CdGe2 (R-3m)

CdGe2 was derived from MgGe2 (R-3m; itself a constructed crystal) by replacing Mg by Cd.

Structure relaxed by PBEsol in the program VASP. Also run on that structure: the hybrid HSE06 (VASP). Relaxed separately: the machine-learned potential PET-OMat-S and r2SCAN (GPAW).

Computing times, on virtual CPUs of a shared Intel Xeon server
Method | k-points | One run
PBEsol (VASP) | 12×12×12 | not given
r2SCAN (GPAW) | 12×12×12 | 2.8 min on 8 CPUs
r2SCAN-L (VASP) | 12×12×12 | not given
HSE06 (VASP) | 10×10×10 | not given
PET-OMat-S | n/a | under 1 s on 1 CPU
One run is the wall time to compute the 3-atom cell from scratch, at fixed geometry with those k-points, plus any analysis of its bands, orbitals and charges, which differs between methods. HSE06 (VASP) takes its exact exchange from every second k-point along each axis.

The Fermi velocity is from interpolated bands, which at times puts it 10 to 20% too low. HSE06 tends to make a metal's bands too wide and its moments too large, so a GGA is often nearer to measurement. The density of states is a broadened average over interpolated bands, and can be 20% or more from the value at the Fermi level itself.

The crystal is trigonal (R-3m). Its primitive cell in POSCAR format:
CdGe2
1.0
-3.9354 0 0
1.9677 -3.4081 0
1.9677 1.136 4.9128
Cd Ge
1 2
Direct
0 0 0
0.4125 0.2063 0.6188
0.5875 0.7937 0.3812

Formation energy (eV/atom): PBEsol gives 0.197, PET-OMat-S gives 0.191
Volume per atom (Å³): PBEsol gives 21.96, PET-OMat-S gives 23.38, r2SCAN gives 22.36
Bulk modulus (GPa): PBEsol gives 55, PET-OMat-S gives 44, r2SCAN gives 55
Density of states at E_F (states/eV per atom): PBEsol gives 0.34, HSE06 gives 0.25, r2SCAN gives 0.29
Shear modulus (GPa): PBEsol gives 18, PET-OMat-S gives 13, r2SCAN gives 18
Debye temperature from elasticity (K): PBEsol gives 197, PET-OMat-S gives 173, r2SCAN gives 199
Highest phonon at Γ (cm⁻¹): PBEsol gives 210, PET-OMat-S gives 197, r2SCAN gives 228
Mean Fermi velocity (10⁵ m/s): PBEsol gives 9.8, HSE06 gives 12.0, r2SCAN gives 10.7

It has no band gap in PBEsol. It has none in HSE06 either.

At 0 K, PBEsol finds no imaginary vibration at the zone centre. In PBEsol it is unstable against its elements.